Relaxed structures: Fm-3m ZrC(100) on Fd-3m LuIr2(100)

5 cells of ZrC(100) on 2 of LuIr2(100), with [031] along [001]; the film is strained by −0.1% and −0.1% in the plane and +0.2% along its normal. The learned potential PET-MAD placed the film on the substrate, for up to three pairs of terminations. DFT then relaxed up to 6 Å on each side of the interface, with the rest of the substrate held and the rest of the film rigid, and the same atoms of each slab alone.

The interface (25 C, 28 Ir, 14 Lu and 25 Zr atoms), relaxed in r2SCAN+rVV10:
92
Lattice="5.2542 5.2542 0 -5.2542 5.2542 0 0 0 38.4" pbc="T T F"
Lu -0.013 2.625 7.554
Lu -0.013 7.879 7.554
Ir -2.623 4.031 8.295
Ir 2.631 4.031 8.295
Ir -2.625 6.47 8.298
Ir 2.629 6.47 8.298
Lu -0.009 5.251 9.343
Lu 5.246 5.251 9.343
Ir -1.341 2.628 10.135
Ir 1.318 2.627 10.112
Ir -1.341 7.883 10.135
Ir 1.318 7.881 10.112
Lu -2.634 5.252 11.118
Lu 2.621 5.252 11.118
Ir 0.002 1.31 11.987
Ir 0.001 3.935 11.992
Ir 0.002 6.564 11.987
Ir 0.001 9.189 11.992
Lu -2.627 2.627 12.928
Lu 2.627 2.627 12.928
Ir -3.941 5.254 13.857
Ir -1.314 5.254 13.857
Ir 1.314 5.254 13.857
Ir 3.941 5.254 13.857
Lu -0.051 2.62 14.799
Lu -0.003 7.936 14.795
Ir 2.644 3.923 15.633
Ir -2.669 3.903 15.748
Ir -2.562 6.568 15.708
Ir 2.559 6.573 15.699
Lu 0.052 5.384 16.547
Lu 5.114 5.267 16.695
Ir 1.245 2.679 17.359
Ir -1.389 2.364 17.676
Ir 1.239 7.864 17.688
Ir -1.412 8.101 17.682
Lu -2.688 5.211 18.312
Ir -0.141 4.188 18.914
Lu 2.494 5.313 18.879
Ir 0.583 1.585 19.521
Ir -0.456 6.607 19.533
Ir 0.081 9.382 19.539
C 1.213 2.059 21.424
C 2.31 5.25 21.401
Zr 0.161 4.174 21.541
C -0.861 6.295 21.497
Zr -1.94 8.392 21.491
Zr -0.953 1.039 21.618
C -1.952 3.144 21.585
Zr -2.966 5.218 21.567
Zr 1.285 7.375 21.553
C 0.173 9.45 21.554
Zr 1.225 2.086 23.847
C 0.183 4.195 23.827
C -2.98 5.255 23.813
Zr -0.866 6.306 23.831
C 1.226 7.337 23.833
C -1.941 8.394 23.792
Zr 0.162 9.442 23.841
C -0.887 1.038 23.857
Zr -1.928 3.146 23.881
Zr 2.264 5.233 23.867
Zr -0.879 1.04 26.192
C 1.222 2.091 26.192
C -1.93 3.142 26.192
Zr 0.172 4.193 26.192
Zr -2.981 5.244 26.192
C 2.273 5.244 26.192
C -0.879 6.294 26.192
Zr 1.222 7.345 26.192
Zr -1.93 8.396 26.192
C 0.172 9.447 26.192
Zr 1.221 2.092 28.513
Zr -1.932 3.143 28.513
Zr 2.272 5.245 28.513
Zr -0.881 6.295 28.513
Zr 0.17 9.448 28.513
C -0.883 1.039 28.551
C 0.168 4.192 28.551
C -2.985 5.243 28.551
C 1.219 7.344 28.551
C -1.934 8.395 28.551
Zr -0.883 1.04 30.807
Zr 0.168 4.192 30.807
Zr -2.985 5.243 30.807
Zr 1.219 7.345 30.807
Zr -1.934 8.396 30.807
C 1.22 2.089 30.883
C -1.932 3.14 30.883
C 2.271 5.242 30.883
C -0.881 6.293 30.883
C 0.169 9.445 30.883

The strained slab of Fm-3m ZrC(100) alone (25 C and 25 Zr atoms), relaxed in r2SCAN+rVV10:
50
Lattice="5.2542 5.2542 0 -5.2542 5.2542 0 0 0 22.4" pbc="T T F"
C 1.314 2.128 6.542
C -1.839 3.179 6.542
C 2.365 5.28 6.542
C -0.788 6.331 6.542
C 0.263 9.484 6.542
Zr -0.788 1.077 6.574
Zr 0.263 4.229 6.574
Zr -2.889 5.28 6.574
Zr 1.314 7.382 6.574
Zr -1.838 8.433 6.574
C -0.788 1.077 8.834
C 0.263 4.229 8.834
C -2.889 5.28 8.834
C 1.314 7.382 8.834
C -1.838 8.433 8.834
Zr 1.314 2.128 8.856
Zr -1.838 3.179 8.856
Zr 2.365 5.28 8.856
Zr -0.788 6.331 8.856
Zr 0.263 9.484 8.856
Zr -0.788 1.077 11.201
C 1.314 2.128 11.201
C -1.838 3.179 11.201
Zr 0.263 4.23 11.201
Zr -2.889 5.28 11.201
C 2.365 5.28 11.201
C -0.788 6.331 11.201
Zr 1.314 7.382 11.201
Zr -1.838 8.433 11.201
C 0.263 9.484 11.201
Zr 1.312 2.129 13.522
Zr -1.84 3.18 13.522
Zr 2.363 5.282 13.522
Zr -0.789 6.332 13.522
Zr 0.262 9.485 13.522
C -0.791 1.076 13.56
C 0.26 4.229 13.56
C -2.893 5.28 13.56
C 1.31 7.381 13.56
C -1.842 8.432 13.56
Zr -0.791 1.077 15.816
Zr 0.259 4.229 15.816
Zr -2.893 5.28 15.816
Zr 1.31 7.382 15.816
Zr -1.842 8.433 15.816
C 1.312 2.126 15.892
C -1.841 3.177 15.892
C 2.363 5.279 15.892
C -0.79 6.33 15.892
C 0.261 9.482 15.892

The interface (25 C, 28 Ir, 14 Lu and 25 Zr atoms), relaxed in r2SCAN+rVV10:
92
Lattice="5.2542 5.2542 0 -5.2542 5.2542 0 0 0 38.4" pbc="T T F"
Ir -2.622 6.09 7.474
Ir 2.632 6.09 7.474
Lu 0 5.191 8.069
Lu 0 10.446 8.069
Ir -1.367 2.583 8.947
Ir 1.376 2.581 8.947
Ir -1.367 7.837 8.947
Ir 1.376 7.835 8.947
Lu -2.625 5.152 9.912
Lu 2.629 5.152 9.912
Ir 0.004 3.95 10.73
Ir 0.004 9.205 10.73
Ir 0.004 1.331 10.779
Ir 0.004 6.586 10.779
Lu -2.625 7.843 11.71
Lu 2.629 7.843 11.71
Ir -3.941 5.254 12.632
Ir -1.314 5.254 12.632
Ir 1.314 5.254 12.632
Ir 3.941 5.254 12.632
Lu 0 2.627 13.561
Lu 0 7.881 13.561
Ir -2.698 3.949 14.532
Ir 2.672 3.949 14.51
Ir -2.71 6.555 14.486
Ir 2.691 6.589 14.526
Lu 0.02 5.253 15.338
Lu 5.235 5.266 15.398
Ir -1.264 7.8 16.247
Ir 1.332 2.68 16.348
Ir -1.251 2.758 16.348
Ir 1.296 7.88 16.414
Lu -2.582 5.292 17.169
Lu 2.546 5.413 17.226
Ir 0.098 1.163 18.043
Ir 0.187 4.458 18.226
Ir -0.329 9.046 18.159
Lu 2.448 2.581 19.132
Lu -1.861 2.932 19.107
Ir 0.15 6.721 19.391
Ir -3.999 4.8 19.771
Ir 3.629 5.398 19.762
C 0.14 6.636 21.441
C 2.257 2.465 21.531
C -0.92 3.433 21.538
Zr 0.169 1.429 21.648
Zr 1.193 4.515 21.566
Zr -1.918 5.555 21.583
Zr -0.9 8.712 21.65
C -3.997 4.531 21.711
C 3.269 5.585 21.696
Zr 2.245 7.666 21.725
C 0.166 1.396 23.916
Zr 2.259 2.429 23.94
Zr -0.886 3.487 23.943
Zr -4.042 4.542 23.941
C 1.186 4.526 23.874
C -1.932 5.586 23.89
Zr 3.299 5.57 23.936
Zr 0.138 6.62 23.931
C 2.241 7.671 23.923
C -0.899 8.717 23.907
Zr 0.154 1.377 26.274
C 2.255 2.428 26.274
C -0.897 3.479 26.274
C -4.05 4.53 26.274
Zr 1.204 4.53 26.274
Zr -1.948 5.581 26.274
C 3.306 5.581 26.274
C 0.154 6.632 26.274
Zr 2.255 7.683 26.274
Zr -0.897 8.733 26.274
C 0.15 1.377 28.633
Zr 2.254 2.429 28.595
Zr -0.899 3.48 28.595
Zr -4.051 4.531 28.595
C 1.201 4.529 28.633
C -1.952 5.58 28.633
Zr 3.304 5.582 28.595
Zr 0.152 6.633 28.595
C 2.252 7.682 28.633
C -0.901 8.732 28.633
Zr 0.15 1.377 30.889
Zr 1.201 4.529 30.889
Zr -1.952 5.58 30.889
Zr 2.251 7.682 30.889
Zr -0.901 8.733 30.889
C 2.253 2.426 30.965
C -0.899 3.477 30.965
C -4.052 4.528 30.965
C 3.304 5.579 30.965
C 0.151 6.63 30.965

The interface (25 C, 28 Ir, 14 Lu and 25 Zr atoms), relaxed in r2SCAN+rVV10:
92
Lattice="5.2542 5.2542 0 -5.2542 5.2542 0 0 0 38.4" pbc="T T F"
Ir -2.627 4.011 7.647
Ir 2.627 4.011 7.647
Ir -2.631 6.49 7.645
Ir 2.623 6.49 7.645
Lu -0.005 5.254 8.313
Lu 5.249 5.254 8.313
Ir -1.311 2.627 9.383
Ir 1.302 2.626 9.374
Ir -1.311 7.882 9.383
Ir 1.302 7.88 9.374
Lu -2.631 5.253 10.235
Lu 2.623 5.253 10.235
Ir 0.002 1.295 11.198
Ir 0.001 3.958 11.197
Ir 0.002 6.55 11.198
Ir 0.001 9.213 11.197
Lu 2.627 2.626 12.135
Lu 2.627 7.88 12.135
Ir -3.941 5.254 13.069
Ir -1.314 5.254 13.069
Ir 1.314 5.254 13.069
Ir 3.941 5.254 13.069
Lu 0 2.627 13.998
Lu 0 7.881 13.998
Ir -2.531 3.94 14.97
Ir 2.457 3.925 14.96
Ir -2.724 6.569 14.97
Ir 2.797 6.584 14.959
Lu -0.044 5.223 15.785
Lu -5.211 5.286 15.785
Ir 1.267 7.833 16.604
Ir -1.268 7.929 16.605
Ir 1.284 2.558 17.032
Ir -1.286 2.698 17.033
Lu 2.626 5.255 17.478
Lu -2.628 5.255 17.683
Ir -0.044 6.289 18.415
Ir 0.041 9.476 18.415
Lu 2.101 7.726 19.189
Lu -2.104 8.04 19.189
Ir -0.372 1.28 19.268
Ir 0.369 3.975 19.267
C -0.542 1.065 21.335
C 0.536 4.192 21.334
C -2.63 5.256 21.372
Zr 2.624 5.256 21.412
Zr -0.526 6.303 21.42
C 1.607 7.398 21.416
C -1.612 8.368 21.416
Zr 0.521 9.464 21.42
Zr 1.553 2.062 21.536
Zr -1.558 3.196 21.536
Zr -0.536 1.043 23.74
C 1.562 2.092 23.732
C -1.568 3.167 23.732
Zr 0.53 4.215 23.74
C 2.624 5.256 23.684
C -0.519 6.304 23.699
C 0.513 9.462 23.699
Zr -2.63 5.256 23.78
Zr 1.567 7.354 23.76
Zr -1.573 8.413 23.76
C -0.528 1.053 26.089
Zr 1.573 2.104 26.089
Zr -1.579 3.155 26.089
C 0.523 4.205 26.089
C -2.63 5.256 26.089
Zr 2.624 5.256 26.089
Zr -0.528 6.307 26.089
C 1.573 7.358 26.089
C -1.579 8.409 26.089
Zr 0.523 9.46 26.089
Zr -0.53 1.054 28.41
C 1.57 2.103 28.448
C -1.583 3.154 28.448
Zr 0.521 4.207 28.41
Zr -2.632 5.257 28.41
C 2.621 5.255 28.448
C -0.532 6.306 28.448
Zr 1.572 7.359 28.41
Zr -1.581 8.41 28.41
C 0.519 9.459 28.448
Zr 1.57 2.103 30.704
Zr -1.583 3.154 30.704
Zr 2.62 5.256 30.704
Zr -0.532 6.307 30.704
Zr 0.519 9.459 30.704
C -0.53 1.051 30.78
C 0.52 4.204 30.78
C -2.632 5.254 30.78
C 1.571 7.356 30.78
C -1.581 8.407 30.78

The slab of Fd-3m LuIr2(100) alone (28 Ir and 14 Lu atoms), relaxed in r2SCAN+rVV10:
42
Lattice="5.2542 5.2542 0 -5.2542 5.2542 0 0 0 25.6" pbc="T T F"
Ir -2.627 4.011 6.938
Ir 2.627 4.011 6.938
Ir -2.631 6.49 6.936
Ir 2.623 6.49 6.936
Lu -0.005 5.254 7.605
Lu 5.249 5.254 7.605
Ir -1.311 2.627 8.675
Ir 1.302 2.626 8.665
Ir -1.311 7.882 8.675
Ir 1.302 7.88 8.665
Lu -2.631 5.253 9.526
Lu 2.623 5.253 9.526
Ir 0.002 1.295 10.49
Ir 0.001 3.958 10.488
Ir 0.002 6.55 10.49
Ir 0.001 9.213 10.488
Lu 2.627 2.626 11.427
Lu 2.627 7.88 11.427
Ir -3.941 5.254 12.36
Ir -1.314 5.254 12.36
Ir 1.314 5.254 12.36
Ir 3.941 5.254 12.36
Lu 0 2.627 13.289
Lu 0 7.881 13.289
Ir -2.625 3.929 14.21
Ir 2.629 3.929 14.21
Ir -2.629 6.576 14.212
Ir 2.625 6.576 14.211
Lu -5.253 5.254 15.104
Lu 0.002 5.254 15.104
Ir -1.307 2.625 16.111
Ir 1.319 2.628 16.121
Ir -1.307 7.878 16.111
Ir 1.319 7.883 16.119
Lu -2.624 5.253 16.831
Lu 2.63 5.254 16.831
Ir 0.004 1.224 17.889
Ir -0.006 4.028 17.89
Ir 0.006 6.477 17.889
Ir -0.005 9.283 17.891
Lu -2.624 2.626 18.652
Lu -2.613 7.881 18.652
